Relaxed structures from a DFT study of Bi on Si's site next to C on Si's site in Si (Fd-3m)

They can include metastable forms, forms that only their symmetry keeps from distorting, and reference structures, such as a clean host or a free molecule. Many lattices were held, and may come from another functional. Learned potentials proposed many of the starting structures, and made any amorphous part.

A supercell with the defect (1 Bi, 1 C and 214 Si atoms, net moment 1 μB), relaxed in r2SCAN:
216
Lattice="16.3327 0 0 0 0 16.3327 0 -16.3327 0" pbc="T T T"
Si 11.575 -15.655 0.677
Si 6.12 -15.647 0.687
Si 14.394 -13.015 0.683
Si 3.401 -12.932 0.713
Si 8.849 -12.93 0.682
Si 0.686 -10.213 0.687
Si 6.117 -10.216 0.689
Si 11.602 -10.239 0.685
Si 3.402 -7.484 0.682
Si 8.837 -7.496 0.687
Si 14.293 -7.49 0.683
Si 0.677 -4.758 0.677
Si 11.549 -4.784 0.682
Si 6.094 -4.731 0.685
Si 8.843 -2.04 0.683
Si 3.317 -1.939 0.683
Si 14.169 -2.163 0.779
C 0.968 -15.365 0.978
Si 15.93 -14.398 1.938
Si 1.935 -0.403 1.938
Si 10.215 -14.293 2.039
Si 7.495 -11.565 2.045
Si 12.99 -11.627 2.032
Si 10.226 -8.859 2.039
Si 4.768 -8.838 2.045
Si 15.657 -8.849 2.042
Si 2.04 -6.118 2.039
Si 7.473 -6.106 2.039
Si 12.935 -6.124 2.041
Si 10.208 -3.398 2.041
Si 4.706 -3.342 2.032
Si 7.483 -0.675 2.042
Si 4.784 -14.272 2.061
Si 2.061 -11.549 2.06
Si 15.657 -3.415 2.069
Si 12.918 -0.676 2.069
Si 14.393 -15.648 3.323
Si 0.685 -1.94 3.323
Si 8.849 -15.65 3.403
Si 3.403 -15.62 3.403
Si 0.712 -12.93 3.403
Si 6.143 -12.919 3.415
Si 11.588 -12.938 3.395
Si 3.414 -10.19 3.415
Si 8.857 -10.207 3.404
Si 14.3 -10.22 3.398
Si 0.682 -7.484 3.403
Si 6.126 -7.476 3.404
Si 11.574 -7.488 3.402
Si 8.845 -4.759 3.402
Si 14.295 -4.776 3.421
Si 3.395 -4.745 3.395
Si 6.113 -2.032 3.399
Si 11.557 -2.037 3.421
Si 12.988 -14.299 4.708
Si 2.034 -3.344 4.708
Si 2.061 -14.272 4.783
Si 7.494 -14.288 4.768
Si 4.771 -11.562 4.77
Si 10.221 -11.574 4.759
Si 15.663 -11.577 4.755
Si 12.936 -8.854 4.757
Si 2.045 -8.839 4.768
Si 7.49 -8.843 4.762
Si 4.759 -6.111 4.759
Si 10.208 -6.124 4.759
Si 15.656 -6.131 4.772
Si 7.478 -3.396 4.757
Si 12.931 -3.402 4.767
Si 4.755 -0.67 4.755
Si 10.202 -0.676 4.772
Si 15.655 -0.678 4.762
Si 0.686 -15.646 6.121
Si 6.118 -15.646 6.119
Si 11.6 -15.648 6.095
Si 3.414 -12.918 6.143
Si 8.857 -12.929 6.126
Si 14.3 -12.934 6.114
Si 0.687 -10.215 6.119
Si 6.129 -10.203 6.13
Si 11.574 -10.21 6.123
Si 3.403 -7.476 6.126
Si 8.849 -7.484 6.125
Si 14.295 -7.495 6.125
Si 6.123 -4.759 6.123
Si 11.568 -4.765 6.123
Si 0.685 -4.732 6.095
Si 3.399 -2.032 6.114
Si 8.838 -2.038 6.125
Si 14.293 -2.039 6.123
Si 4.768 -14.287 7.494
Si 10.226 -14.293 7.474
Si 15.657 -14.29 7.483
Si 2.045 -11.564 7.494
Si 7.49 -11.57 7.489
Si 12.936 -11.575 7.478
Si 15.658 -8.855 7.476
Si 4.762 -8.843 7.489
Si 10.211 -8.848 7.484
Si 2.04 -6.107 7.474
Si 7.485 -6.122 7.484
Si 12.931 -6.129 7.48
Si 4.758 -3.396 7.479
Si 10.204 -3.402 7.48
Si 15.655 -3.399 7.48
Si 2.043 -0.676 7.483
Si 7.477 -0.675 7.477
Si 12.933 -0.678 7.48
Si 3.402 -15.651 8.849
Si 14.293 -15.65 8.844
Si 8.835 -15.647 8.836
Si 0.682 -12.931 8.849
Si 11.574 -12.931 8.845
Si 8.849 -10.208 8.849
Si 14.295 -10.207 8.838
Si 0.686 -7.498 8.836
Si 6.125 -7.484 8.849
Si 11.57 -7.487 8.846
Si 3.401 -4.759 8.845
Si 8.846 -4.763 8.846
Si 14.294 -4.769 8.837
Si 0.682 -2.04 8.844
Si 6.126 -2.038 8.839
Si 11.564 -2.038 8.838
Si 6.126 -12.929 8.858
Si 3.403 -10.207 8.858
Si 2.04 -14.293 10.214
Si 7.473 -14.293 10.226
Si 12.934 -14.291 10.208
Si 4.759 -11.574 10.221
Si 10.208 -11.573 10.208
Si 15.656 -11.559 10.2
Si 2.039 -8.86 10.226
Si 12.931 -8.851 10.204
Si 7.484 -8.848 10.209
Si 4.76 -6.125 10.208
Si 10.207 -6.126 10.206
Si 15.653 -6.143 10.188
Si 2.042 -3.399 10.207
Si 7.482 -3.402 10.204
Si 12.926 -3.407 10.194
Si 4.773 -0.677 10.2
Si 10.189 -0.679 10.188
Si 15.654 -0.679 10.204
Si 11.545 -15.652 11.545
Si 0.68 -4.788 11.545
Si 0.677 -15.656 11.576
Si 6.093 -15.649 11.602
Si 3.394 -12.938 11.588
Si 8.845 -12.931 11.574
Si 14.295 -12.911 11.555
Si 0.684 -10.24 11.602
Si 6.123 -10.21 11.574
Si 11.567 -10.21 11.568
Si 3.401 -7.488 11.574
Si 8.846 -7.487 11.57
Si 14.294 -7.495 11.565
Si 6.123 -4.765 11.568
Si 11.567 -4.765 11.567
Si 3.422 -2.038 11.555
Si 8.838 -2.038 11.565
Si 14.286 -2.046 11.551
Si 10.208 -14.291 12.933
Si 15.655 -14.263 12.915
Si 7.479 -11.575 12.936
Si 12.931 -11.566 12.929
Si 4.758 -8.854 12.936
Si 10.204 -8.851 12.93
Si 15.654 -8.852 12.933
Si 2.041 -6.124 12.933
Si 7.482 -6.129 12.93
Si 12.926 -6.136 12.925
Si 4.767 -3.402 12.93
Si 10.197 -3.406 12.925
Si 15.63 -3.444 12.888
Si 2.07 -0.678 12.915
Si 7.48 -0.678 12.933
Si 12.888 -0.702 12.888
Si 4.706 -14.301 12.99
Si 2.032 -11.627 12.99
Si 14.157 -15.552 14.157
Si 0.78 -2.175 14.158
Si 8.843 -15.65 14.293
Si 6.113 -12.935 14.301
Si 11.555 -12.911 14.295
Si 3.398 -10.22 14.301
Si 8.838 -10.207 14.295
Si 14.293 -10.211 14.293
Si 0.682 -7.49 14.293
Si 6.125 -7.495 14.296
Si 11.565 -7.495 14.294
Si 3.421 -4.777 14.295
Si 8.838 -4.768 14.294
Si 14.288 -4.782 14.288
Si 6.122 -2.04 14.293
Si 11.551 -2.045 14.288
Si 3.318 -15.652 14.396
Si 0.681 -13.015 14.396
Si 12.896 -3.437 15.632
Si 7.484 -14.29 15.657
Si 12.914 -14.263 15.652
Si 4.754 -11.579 15.663
Si 10.202 -11.559 15.655
Si 15.654 -11.571 15.655
Si 7.477 -8.855 15.658
Si 12.934 -8.852 15.654
Si 2.042 -8.849 15.657
Si 4.774 -6.131 15.655
Si 10.192 -6.141 15.652
Si 15.655 -6.129 15.654
Si 2.069 -3.418 15.653
Si 7.48 -3.399 15.654
Si 4.761 -0.679 15.655
Si 10.203 -0.678 15.654
Bi 15.801 -0.531 15.783
Si 1.932 -14.401 15.93

A supercell with the defect (1 Bi, 1 C and 62 Si atoms, net moment 1 μB), relaxed in r2SCAN:
64
Lattice="10.8884 0 0 0 0 10.8885 0 -10.8885 0" pbc="T T T"
Si 0.683 -10.205 0.684
Si 6.106 -10.227 0.695
Si 3.323 -7.394 0.687
Si 6.128 -4.762 0.684
Si 8.939 -2.122 0.687
Si 3.395 -2.049 0.714
Si 8.735 -7.598 0.784
C 0.939 -4.506 0.966
Si 1.935 -5.851 1.94
Si 10.482 -3.51 1.94
Si 4.728 -8.8 2.033
Si 7.532 -0.717 2.034
Si 10.222 -8.854 2.068
Si 7.479 -6.111 2.068
Si 4.791 -3.383 2.058
Si 2.062 -0.654 2.058
Si 0.694 -7.397 3.341
Si 8.936 -4.75 3.341
Si 3.41 -10.181 3.415
Si 8.856 -10.222 3.406
Si 6.11 -7.477 3.407
Si 3.395 -4.73 3.393
Si 0.715 -2.049 3.393
Si 6.151 -2.035 3.416
Si 7.48 -8.853 4.747
Si 2.037 -8.802 4.738
Si 4.746 -6.114 4.736
Si 7.53 -3.408 4.738
Si 10.218 -0.698 4.736
Si 10.211 -6.122 4.762
Si 2.061 -3.383 4.783
Si 4.768 -0.676 4.771
Si 0.682 -10.236 6.104
Si 6.127 -10.206 6.128
Si 3.414 -7.472 6.112
Si 8.84 -7.493 6.107
Si 0.684 -4.761 6.127
Si 6.097 -4.762 6.104
Si 8.861 -2.03 6.112
Si 3.409 -2.036 6.157
Si 10.186 -8.893 7.442
Si 7.44 -6.148 7.442
Si 4.755 -8.85 7.48
Si 2.07 -6.111 7.473
Si 4.732 -3.413 7.533
Si 10.222 -3.374 7.472
Si 2.031 -0.713 7.533
Si 7.483 -0.689 7.48
Si 0.783 -7.621 8.705
Si 8.71 -4.66 8.703
Si 8.843 -10.226 8.848
Si 6.106 -7.489 8.848
Si 3.411 -10.222 8.858
Si 3.327 -4.763 8.947
Si 0.681 -2.117 8.947
Si 6.11 -2.033 8.858
Si 2.066 -8.861 10.207
Si 7.456 -8.876 10.194
Si 4.761 -6.123 10.214
Si 7.472 -3.378 10.207
Si 4.749 -0.695 10.216
Si 10.209 -0.683 10.214
Bi 10.361 -5.97 10.315
Si 1.923 -3.521 10.475

A supercell with the defect (1 Bi, 1 C and 62 Si atoms, net moment 1 μB), relaxed in HSE06:
64
Lattice="10.8884 0 0 0 0 10.8885 0 -10.8885 0" pbc="T T T"
Si 0.683 -10.206 0.684
Si 6.106 -10.226 0.695
Si 3.322 -7.393 0.687
Si 6.127 -4.761 0.684
Si 3.394 -2.051 0.713
Si 8.94 -2.124 0.688
Si 8.743 -7.59 0.779
C 0.933 -4.512 0.963
Si 1.931 -5.85 1.938
Si 10.483 -3.514 1.938
Si 4.728 -8.8 2.033
Si 7.533 -0.717 2.033
Si 10.224 -8.853 2.067
Si 7.48 -6.11 2.067
Si 4.79 -3.383 2.057
Si 2.062 -0.654 2.057
Si 0.694 -7.396 3.341
Si 8.936 -4.75 3.341
Si 3.41 -10.181 3.416
Si 8.856 -10.222 3.406
Si 6.111 -7.477 3.406
Si 3.393 -4.73 3.392
Si 0.714 -2.051 3.392
Si 6.151 -2.034 3.416
Si 7.48 -8.853 4.747
Si 2.037 -8.802 4.738
Si 4.745 -6.114 4.735
Si 7.531 -3.408 4.738
Si 10.219 -0.699 4.735
Si 10.211 -6.122 4.763
Si 2.061 -3.383 4.783
Si 4.768 -0.676 4.771
Si 0.683 -10.236 6.104
Si 6.127 -10.206 6.128
Si 3.414 -7.472 6.112
Si 8.84 -7.493 6.108
Si 0.684 -4.761 6.127
Si 6.096 -4.761 6.104
Si 8.861 -2.03 6.112
Si 3.409 -2.036 6.157
Si 10.186 -8.893 7.442
Si 7.439 -6.147 7.441
Si 4.755 -8.85 7.48
Si 2.07 -6.111 7.473
Si 4.731 -3.414 7.534
Si 10.222 -3.374 7.473
Si 2.03 -0.714 7.534
Si 7.483 -0.689 7.48
Si 0.78 -7.619 8.708
Si 8.712 -4.663 8.706
Si 8.843 -10.227 8.848
Si 6.106 -7.489 8.848
Si 3.41 -10.222 8.858
Si 3.325 -4.763 8.95
Si 0.68 -2.119 8.95
Si 6.11 -2.034 8.858
Si 2.066 -8.86 10.207
Si 7.46 -8.873 10.194
Si 4.761 -6.123 10.214
Si 7.472 -3.378 10.207
Si 4.748 -0.696 10.217
Si 10.209 -0.684 10.215
Bi 10.367 -5.963 10.314
Si 1.919 -3.525 10.479

A supercell with the defect (1 Bi, 1 C and 62 Si atoms, net moment 1 μB), relaxed in PBEsol:
64
Lattice="10.8884 0 0 0 0 10.8885 0 -10.8885 0" pbc="T T T"
Si 0.683 -10.206 0.686
Si 6.107 -10.226 0.699
Si 3.318 -7.394 0.693
Si 6.128 -4.762 0.686
Si 3.388 -2.057 0.714
Si 8.939 -2.127 0.693
Si 8.738 -7.596 0.801
C 0.896 -4.549 0.923
Si 1.921 -5.853 1.928
Si 10.48 -3.524 1.928
Si 4.727 -8.799 2.034
Si 7.533 -0.718 2.034
Si 10.231 -8.855 2.076
Si 7.478 -6.104 2.076
Si 4.791 -3.383 2.058
Si 2.062 -0.654 2.058
Si 0.7 -7.395 3.343
Si 8.937 -4.744 3.342
Si 3.41 -10.18 3.417
Si 8.854 -10.222 3.407
Si 6.11 -7.479 3.407
Si 3.385 -4.731 3.383
Si 0.713 -2.058 3.383
Si 6.152 -2.034 3.417
Si 7.48 -8.853 4.748
Si 2.039 -8.799 4.74
Si 4.744 -6.112 4.729
Si 7.533 -3.406 4.74
Si 10.221 -0.7 4.729
Si 10.211 -6.121 4.764
Si 2.062 -3.382 4.78
Si 4.768 -0.675 4.772
Si 0.684 -10.234 6.104
Si 6.128 -10.205 6.13
Si 3.418 -7.47 6.113
Si 8.841 -7.492 6.11
Si 0.686 -4.759 6.127
Si 6.098 -4.76 6.104
Si 8.863 -2.027 6.113
Si 3.409 -2.035 6.158
Si 10.185 -8.892 7.446
Si 7.44 -6.148 7.445
Si 4.758 -8.848 7.482
Si 2.078 -6.102 7.471
Si 4.733 -3.414 7.534
Si 10.231 -3.366 7.471
Si 2.03 -0.712 7.534
Si 7.485 -0.687 7.481
Si 0.803 -7.626 8.7
Si 8.705 -4.64 8.698
Si 3.412 -10.222 8.857
Si 8.844 -10.226 8.851
Si 6.107 -7.488 8.851
Si 6.111 -2.032 8.857
Si 3.326 -4.759 8.952
Si 0.685 -2.118 8.952
Si 2.072 -8.865 10.211
Si 7.463 -8.87 10.195
Si 4.76 -6.124 10.218
Si 7.467 -3.372 10.211
Si 4.748 -0.696 10.216
Si 10.208 -0.684 10.218
Bi 10.367 -5.962 10.313
Si 1.911 -3.533 10.473

A supercell with the defect (1 Bi, 1 C and 62 Si atoms, net moment 1 μB), relaxed in RPBE:
64
Lattice="10.8884 0 0 0 0 10.8885 0 -10.8885 0" pbc="T T T"
Si 0.683 -10.206 0.685
Si 6.107 -10.226 0.698
Si 3.321 -7.395 0.692
Si 6.127 -4.761 0.685
Si 3.392 -2.053 0.713
Si 8.938 -2.124 0.692
Si 8.734 -7.599 0.798
C 0.912 -4.534 0.939
Si 1.928 -5.857 1.936
Si 10.476 -3.517 1.935
Si 4.728 -8.8 2.033
Si 7.533 -0.717 2.033
Si 10.228 -8.856 2.074
Si 7.477 -6.105 2.073
Si 4.79 -3.383 2.058
Si 2.062 -0.654 2.058
Si 0.699 -7.398 3.343
Si 8.935 -4.745 3.342
Si 3.41 -10.181 3.416
Si 8.855 -10.222 3.407
Si 6.11 -7.478 3.407
Si 3.39 -4.731 3.388
Si 0.713 -2.054 3.388
Si 6.152 -2.034 3.417
Si 7.48 -8.853 4.748
Si 2.038 -8.801 4.74
Si 4.745 -6.113 4.732
Si 7.532 -3.407 4.74
Si 10.22 -0.699 4.732
Si 10.211 -6.121 4.763
Si 2.061 -3.383 4.782
Si 4.768 -0.676 4.771
Si 0.685 -10.235 6.104
Si 6.127 -10.205 6.129
Si 3.417 -7.47 6.113
Si 8.841 -7.492 6.109
Si 0.685 -4.76 6.127
Si 6.098 -4.76 6.104
Si 8.863 -2.027 6.112
Si 3.409 -2.035 6.157
Si 10.185 -8.893 7.444
Si 7.439 -6.148 7.443
Si 4.757 -8.849 7.482
Si 2.076 -6.105 7.471
Si 4.733 -3.414 7.533
Si 10.228 -3.369 7.471
Si 2.03 -0.712 7.534
Si 7.484 -0.688 7.481
Si 0.8 -7.63 8.698
Si 8.701 -4.643 8.696
Si 8.844 -10.226 8.85
Si 3.412 -10.222 8.858
Si 6.107 -7.488 8.85
Si 3.327 -4.759 8.948
Si 0.685 -2.116 8.949
Si 6.11 -2.032 8.858
Si 2.071 -8.865 10.211
Si 7.46 -8.873 10.195
Si 4.759 -6.123 10.216
Si 7.468 -3.373 10.211
Si 4.749 -0.695 10.217
Si 10.209 -0.684 10.217
Bi 10.365 -5.965 10.311
Si 1.919 -3.525 10.47
